Relaxed point defects in Ge4MgZn7O16 (P2)

Each is one defect in a periodic cell, named by the atoms that it adds and removes. Nearby atoms may have rearranged, and its site needn't be the most stable one. Unless it was free, the lattice is the bulk crystal's, which may come from another functional.

One interstitial H atom (Ge16HMg4O64Zn28, charge +1), loosely relaxed in r2SCAN:
113
Lattice="-5.9128 5.9309 -8.2549 -5.9128 -5.9309 -8.2549 -5.9258 5.9309 8.254" pbc="T T T"
O -11.954 1.363 -14.605
Zn -10.369 1.515 -13.447
Zn -9.044 -1.357 -12.586
O -10.522 -0.063 -12.231
Zn -13.307 1.483 -11.345
O -9.006 -1.389 -10.366
Ge -10.328 -0.008 -10.321
O -9.043 1.343 -10.316
Zn -10.295 2.956 -10.326
O -11.712 1.35 -10.172
Zn -13.308 4.449 -9.306
Zn -7.385 4.438 -9.279
Zn -7.374 -1.46 -9.203
O -10.441 0.099 -8.416
O -7.305 -3.173 -8.29
Ge -11.828 1.488 -8.279
Mg -8.874 1.489 -8.254
Ge -5.916 1.513 -8.251
O -13.214 2.75 -8.336
O -7.299 2.767 -8.281
Ge -5.918 -4.428 -8.248
O -10.456 2.752 -8.233
O -7.295 0.137 -8.094
Zn -10.381 4.429 -7.239
O -11.957 1.384 -6.353
O -11.941 7.268 -6.353
O -6.03 1.373 -6.345
Zn -13.379 2.98 -6.323
O -14.614 4.563 -6.277
Zn -7.456 -2.963 -6.192
O -8.691 -1.355 -6.218
Ge -7.412 0.011 -6.182
O -8.706 1.366 -6.195
Zn -7.463 2.968 -6.199
O -8.718 4.57 -6.21
Ge -13.321 5.94 -6.221
Ge -7.429 5.932 -6.196
O -14.62 7.28 -6.202
O -8.706 7.294 -6.204
O -6.03 -1.356 -6.039
O -11.993 4.502 -6.006
O -6.045 4.575 -6.035
Zn -10.361 1.476 -5.166
Zn -4.439 1.482 -5.168
Zn -10.352 7.423 -5.173
O -7.281 -0.102 -4.281
O -13.234 5.8 -4.296
O -7.308 5.823 -4.283
O -4.557 -2.774 -4.156
O -4.566 3.18 -4.172
O -7.277 -2.778 -4.106
Zn -8.874 -1.52 -4.13
Ge -5.918 -1.491 -4.133
O -7.303 3.149 -4.098
O -10.542 3.154 -4.142
Zn -8.902 4.397 -4.13
Ge -5.966 4.438 -4.121
Ge -11.825 4.495 -4.104
O -10.485 -0.102 -3.975
O -4.554 -0.1 -3.975
O -10.488 5.845 -3.973
O -13.264 3.158 -3.842
Zn -7.403 1.473 -3.087
H -13.754 3.541 -3.068
Zn -13.312 7.412 -3.089
O -5.81 -1.368 -2.224
O -11.738 4.599 -2.201
O -5.797 4.561 -2.218
Ge -10.344 0.002 -2.068
Ge -4.437 -0.014 -2.064
O -9.064 1.366 -2.061
Zn -10.314 2.971 -2.05
Zn -4.399 2.96 -2.077
Ge -10.344 5.945 -2.05
O -9.058 7.291 -2.061
Zn -10.306 8.897 -2.065
O -9.071 -1.359 -2.046
O -3.141 -1.363 -2.048
O -3.152 1.352 -2.05
O -9.071 4.574 -2.045
O -11.723 1.361 -1.9
O -5.809 1.36 -1.913
O -11.729 7.303 -1.906
Zn -7.392 4.44 -1.027
O -10.466 0.124 -0.153
O -4.554 0.106 -0.149
O -10.464 6.059 -0.143
Mg -8.885 1.488 -0.009
Ge -5.919 1.502 -0.011
Mg -2.97 1.482 0.003
O -10.464 2.764 0.033
O -7.303 2.758 -0.029
O -4.54 2.76 0.018
Mg -8.883 7.411 -0.013
O -10.455 8.691 0.026
O -7.295 0.112 0.138
O -1.385 0.116 0.146
O -7.294 6.049 0.143
Zn -4.45 4.434 1.025
Zn -10.38 4.451 1.021
Zn -10.426 10.379 0.979
Zn -7.463 2.97 2.048
O -8.701 4.583 2.027
Ge -7.412 5.935 2.05
O -8.683 7.321 2.068
O -6.032 4.571 2.206
O -7.288 5.799 3.953
O -7.28 3.136 4.132
O -4.556 3.151 4.098
Zn -8.887 4.392 4.115
Ge -5.918 4.42 4.115
Zn -7.405 7.205 5.25
O -5.823 4.573 6.026

One interstitial H atom (Ge16HMg4O64Zn28, charge -1), loosely relaxed in r2SCAN:
113
Lattice="-5.9128 5.9309 -8.2549 -5.9128 -5.9309 -8.2549 -5.9258 5.9309 8.254" pbc="T T T"
O -12.004 1.332 -14.644
Zn -10.366 1.633 -13.468
O -10.481 -0.037 -12.255
O -9.062 -1.329 -10.316
Ge -10.343 0.039 -10.34
O -9.043 1.377 -10.288
Zn -10.299 3.012 -10.231
O -11.734 1.372 -10.148
Zn -7.391 -1.477 -9.279
Zn -13.333 4.448 -9.253
Zn -7.39 4.432 -9.282
O -10.457 0.129 -8.409
Ge -5.946 -4.438 -8.297
O -7.325 -3.164 -8.303
Ge -11.838 1.501 -8.254
O -7.296 2.75 -8.277
O -13.223 2.756 -8.275
Mg -8.876 1.481 -8.242
Ge -5.918 1.469 -8.229
O -10.454 2.769 -8.203
O -7.311 0.113 -8.085
Zn -10.374 4.476 -7.246
O -11.937 1.37 -6.34
O -6.045 1.371 -6.327
Zn -7.429 -2.964 -6.193
O -8.72 -1.365 -6.202
Ge -7.434 -0.001 -6.161
O -8.713 1.363 -6.186
Zn -13.37 2.967 -6.189
Zn -7.45 2.968 -6.19
O -14.601 4.553 -6.228
O -8.707 4.57 -6.221
Ge -13.306 5.922 -6.207
Ge -7.434 5.938 -6.218
O -14.567 7.23 -6.208
O -8.725 7.299 -6.209
O -6.093 -1.325 -5.987
O -11.937 4.569 -6.036
O -6.042 4.569 -6.049
Zn -4.44 1.492 -5.165
Zn -10.365 7.403 -5.161
Zn -10.363 1.456 -5.143
O -13.185 5.824 -4.283
O -7.296 5.84 -4.297
O -7.327 -0.093 -4.244
O -10.479 3.15 -4.161
O -4.558 3.188 -4.168
O -7.309 -2.778 -4.079
Zn -8.904 -1.545 -4.123
Ge -5.953 -1.477 -4.075
Zn -3.007 -1.533 -4.147
O -13.203 3.16 -4.103
O -7.277 3.169 -4.102
Zn -14.803 4.446 -4.148
Ge -11.842 4.442 -4.119
Zn -8.877 4.424 -4.128
Ge -5.919 4.475 -4.142
O -10.48 -0.13 -3.966
O -4.583 -0.072 -3.959
O -10.475 5.823 -3.955
O -4.615 -2.748 -3.926
Zn -7.401 1.494 -3.081
Zn -13.32 7.406 -3.085
Zn -7.403 7.409 -3.079
O -5.856 -1.283 -2.171
O -11.741 4.567 -2.222
O -5.814 4.603 -2.233
Ge -10.361 -0.031 -2.059
Ge -4.442 0.036 -2.059
O -9.06 1.316 -2.067
O -3.158 1.398 -2.064
Zn -10.306 2.926 -2.127
Zn -4.399 3.001 -2.069
O -9.084 -1.396 -2.021
O -3.149 -1.313 -2.026
O -9.056 4.558 -2.049
Ge -10.35 5.902 -2.028
O -9.06 7.265 -2.026
Zn -10.319 8.863 -2.042
O -11.769 1.291 -1.943
O -5.814 1.413 -1.905
O -11.734 7.266 -1.882
Zn -7.389 4.461 -1.018
O -10.485 0.093 -0.154
O -10.511 2.735 -0.175
O -4.55 0.15 -0.148
O -10.475 5.988 -0.109
Mg -8.914 1.488 0.005
Ge -5.935 1.53 0
Mg -2.983 1.509 -0.004
O -7.328 2.774 -0.031
O -4.554 2.792 0.016
Mg -8.889 7.387 0.028
O -7.289 0.127 0.135
O -1.423 0.112 0.116
O -10.462 8.661 0.055
O -7.282 6.06 0.159
Zn -4.463 4.458 1.024
Zn -10.374 10.365 1.027
Zn -10.385 4.301 1.085
O -6.018 1.372 1.898
H -10.225 2.979 2.087
Zn -7.526 2.966 2.063
O -8.644 4.637 2.057
Ge -7.389 5.95 2.089
O -8.694 7.311 2.077
O -6.014 4.565 2.236
O -7.276 5.825 3.994
O -4.584 3.124 4.127
Ge -5.941 4.415 4.136
O -7.312 3.146 4.157
Zn -7.431 7.409 5.155
O -5.822 4.523 6.044

One interstitial H atom (Ge40HMg10O160Zn70, atomic moments summing to 0.8 μB), relaxed in r2SCAN:
281
Lattice="11.8321 -5.9309 8.2554 11.8451 -5.9309 -8.2535 5.9128 11.8619 8.2549" pbc="T T T"
O 11.717 -4.582 -6.358
Zn 13.319 -4.439 -5.158
O 16.406 -6.038 -4.283
O 7.28 -2.78 -4.148
O 10.477 -2.775 -4.102
O 13.19 -2.774 -4.065
Ge 11.828 -1.482 -4.106
Zn 14.798 -1.512 -4.123
O 13.202 -6.018 -3.975
Zn 10.367 -4.451 -3.089
Zn 16.281 -4.451 -3.092
O 17.871 -7.292 -2.213
O 6.031 -1.361 -2.217
O 11.94 -1.341 -2.199
Zn 19.294 -8.896 -2.059
Ge 13.335 -5.921 -2.063
Zn 7.455 -2.967 -2.061
Ge 7.415 0.004 -2.061
Ge 13.333 0.012 -2.054
O 14.624 1.368 -2.052
O 14.617 -7.284 -2.043
O 14.626 -4.567 -2.048
Zn 13.379 -2.953 -2.023
O 8.695 -1.36 -2.037
O 14.619 -1.348 -2.028
O 11.951 -4.565 -1.899
O 17.87 -4.567 -1.906
O 11.952 1.375 -1.902
Zn 16.289 -7.412 -1.02
Zn 4.452 -1.485 -1.022
Zn 10.362 -1.478 -1.009
Zn 16.294 -1.479 -1.015
O 1.373 0.12 -0.154
O 7.299 0.124 -0.151
O 13.215 -5.807 -0.149
O 19.135 -5.808 -0.148
O 13.215 0.129 -0.144
O 19.136 0.123 -0.147
Mg 20.713 -10.372 0.002
O 19.138 -9.096 0.03
O 22.291 -9.099 -0.028
Mg 8.879 -4.442 0.001
Ge 11.836 -4.427 0.004
Mg 14.8 -4.445 0.005
Ge 17.758 -4.425 0.002
Mg 20.717 -4.441 0.002
O 7.302 -3.167 0.028
O 10.455 -3.166 -0.025
O 13.222 -3.167 0.041
O 16.375 -3.166 -0.026
O 19.14 -3.166 0.031
Ge 5.92 1.507 0
Mg 8.878 1.492 0.002
Ge 11.838 1.511 0.004
Mg 14.799 1.492 0.004
Ge 17.759 1.507 0.003
O 10.455 2.769 -0.026
O 13.221 2.768 0.033
O 16.376 2.766 -0.027
O 4.549 0.118 0.145
O 16.382 -5.809 0.153
O 10.46 0.128 0.154
O 16.382 0.125 0.153
Zn 19.222 -7.413 1.019
Zn 7.388 -1.482 1.014
Zn 13.304 -1.477 1.024
Zn 19.223 -1.482 1.02
Zn 19.226 4.449 1.022
Zn 13.302 4.451 1.019
O 11.723 -4.567 1.909
O 17.645 -4.565 1.909
O 5.814 1.363 1.904
O 11.725 1.369 1.911
O 17.646 1.367 1.91
O 14.978 -7.288 2.038
O 20.892 -7.287 2.042
O 3.145 -1.365 2.036
O 9.059 -1.355 2.039
O 14.98 -1.356 2.039
O 20.897 -1.358 2.039
O 9.059 4.575 2.04
O 14.974 4.571 2.04
Zn 22.141 -8.892 2.06
Ge 16.262 -5.927 2.064
Ge 22.173 -5.922 2.07
O 14.974 -4.569 2.058
O 20.889 -4.565 2.057
Zn 10.301 -2.961 2.059
Zn 16.223 -2.961 2.06
Zn 22.142 -2.961 2.06
Ge 4.437 -0.007 2.058
Ge 10.341 0.009 2.064
Ge 16.263 0.007 2.064
Ge 22.18 0.004 2.063
O 3.155 1.34 2.054
O 9.053 1.366 2.057
O 14.973 1.364 2.059
O 20.891 1.361 2.057
H 1.59 2.975 2.072
Zn 4.384 2.97 2.059
Zn 10.302 2.97 2.061
Zn 16.223 2.968 2.061
Ge 16.254 5.932 2.059
O 14.967 7.294 2.055
O 17.645 -7.29 2.219
O 23.55 -7.271 2.233
O 5.814 -1.364 2.218
O 11.725 -1.355 2.218
O 17.646 -1.357 2.22
O 5.817 4.578 2.222
O 11.726 4.573 2.22
O 17.643 4.57 2.218
Zn 13.314 -4.458 3.089
Zn 19.232 -4.451 3.095
Zn 7.396 1.478 3.093
Zn 13.315 1.479 3.093
Zn 19.234 1.483 3.095
Zn 13.313 7.409 3.093
O 16.39 -6.037 3.971
O 22.299 -6.027 3.983
O 10.471 -0.101 3.971
O 16.393 -0.101 3.971
O 22.311 -0.103 3.97
O 4.563 5.835 3.976
O 10.472 5.827 3.972
O 16.39 5.827 3.969
Zn 20.707 -7.457 4.127
Ge 17.752 -7.425 4.13
O 7.277 -2.78 4.107
O 10.472 -2.777 4.147
O 13.195 -2.778 4.098
O 19.114 -2.776 4.107
O 25.031 -2.779 4.106
Ge 5.917 -1.496 4.131
Zn 8.873 -1.523 4.127
Ge 11.832 -1.491 4.127
Zn 14.794 -1.519 4.125
Ge 17.753 -1.492 4.13
Zn 20.711 -1.521 4.127
Ge 23.671 -1.493 4.129
O 4.55 3.158 4.148
O 7.274 3.151 4.108
O 13.194 3.151 4.108
O 19.118 3.162 4.103
Ge 5.916 4.438 4.13
Zn 8.873 4.405 4.127
Ge 11.834 4.436 4.13
Zn 14.792 4.405 4.129
Ge 17.754 4.443 4.128
Zn 20.715 4.417 4.124
O 16.392 -2.777 4.15
O 22.31 -2.776 4.151
O 10.473 3.152 4.152
O 16.394 3.155 4.152
O 22.312 3.154 4.151
O 13.195 -6.04 4.282
O 19.113 -6.034 4.288
O 25.03 -6.03 4.293
O 7.279 -0.105 4.288
O 13.196 -0.103 4.288
O 19.115 -0.101 4.287
O 7.281 5.826 4.289
O 13.196 5.826 4.287
Zn 10.349 -4.454 5.156
Zn 16.279 -4.453 5.161
Zn 22.194 -4.443 5.173
Zn 10.358 1.479 5.168
Zn 16.275 1.482 5.166
Zn 22.196 1.481 5.164
Zn 4.438 7.415 5.169
Zn 10.357 7.41 5.165
O 11.943 -1.36 6.034
O 17.862 -1.357 6.04
O 23.781 -1.358 6.039
O 6.026 4.57 6.04
O 11.945 4.569 6.041
O 17.865 4.578 6.036
O 14.609 -7.296 6.216
Ge 13.327 -5.935 6.19
O 14.618 -4.579 6.191
O 20.535 -4.567 6.203
Zn 13.369 -2.975 6.165
Zn 19.287 -2.964 6.195
Zn 25.206 -2.962 6.197
O 8.693 -1.359 6.217
O 14.612 -1.36 6.212
O 20.53 -1.357 6.216
O 26.447 -1.358 6.215
Ge 7.41 0.003 6.194
Ge 13.329 -0.001 6.198
Ge 19.248 0.006 6.194
Ge 25.165 0.005 6.194
O 8.699 1.361 6.201
O 14.618 1.357 6.204
O 20.538 1.364 6.199
O 26.454 1.363 6.2
Zn 7.449 2.964 6.195
Zn 13.368 2.961 6.197
Zn 19.29 2.97 6.191
O 8.692 4.569 6.218
O 14.61 4.569 6.218
Ge 7.411 5.932 6.196
Ge 13.329 5.933 6.195
O 8.7 7.291 6.201
O 14.62 7.29 6.2
Zn 7.449 8.892 6.193
O 11.935 -4.582 6.335
O 17.864 -4.565 6.348
O 17.867 1.369 6.346
O 23.782 1.366 6.349
O 11.946 7.294 6.349
O 11.946 1.359 6.353
O 6.027 7.295 6.35
Zn 10.367 -1.481 7.237
Zn 16.282 -1.48 7.24
Zn 22.202 -1.48 7.237
Zn 28.121 -1.486 7.231
Zn 10.365 4.448 7.237
Zn 16.286 4.45 7.234
O 13.211 0.11 8.114
O 19.131 0.126 8.105
O 25.045 0.124 8.105
O 13.209 6.053 8.106
Ge 11.82 -4.435 8.239
Mg 14.792 -4.449 8.249
O 13.202 -3.167 8.209
O 16.366 -3.167 8.229
O 10.451 2.763 8.226
O 16.37 2.767 8.224
O 22.287 2.766 8.227
O 10.451 8.695 8.226
O 19.133 -3.163 8.283
Ge 11.832 1.502 8.258
Mg 14.794 1.487 8.259
Ge 17.754 1.51 8.252
Mg 20.712 1.491 8.255
Ge 23.669 1.507 8.256
O 13.215 2.759 8.287
O 19.136 2.768 8.28
Mg 8.873 7.42 8.256
Ge 11.832 7.437 8.255
O 7.296 8.696 8.285
O 10.454 0.123 8.409
O 16.382 0.129 8.406
O 22.293 0.123 8.407
O 28.201 0.117 8.398
O 10.455 6.053 8.406
O 16.373 6.052 8.406
Zn 13.299 -1.489 9.275
Zn 19.219 -1.481 9.273
Zn 13.296 4.447 9.272
Zn 19.217 4.449 9.273
O 11.717 1.37 10.164
O 17.646 1.374 10.162
O 23.557 1.366 10.163
O 11.719 7.296 10.162
O 14.995 -1.331 10.299
Ge 16.272 0.02 10.322
Ge 22.174 0.006 10.319
O 14.972 1.373 10.313
O 20.886 1.364 10.311
Zn 16.215 2.974 10.311
Zn 22.134 2.969 10.314
O 14.969 4.575 10.292
Ge 16.252 5.935 10.318
O 14.965 7.295 10.311
Zn 10.296 8.895 10.315
O 11.72 4.573 10.472
O 17.638 4.572 10.471
Zn 13.309 1.479 11.344
Zn 13.307 7.409 11.346
Zn 19.232 1.476 11.351
O 16.382 5.824 12.223
O 19.107 3.149 12.359
O 16.384 3.152 12.403
O 22.304 3.151 12.405
Zn 14.783 4.405 12.38
Ge 17.746 4.434 12.382
Zn 20.704 4.403 12.38
O 13.188 5.828 12.54
O 17.857 4.563 14.291
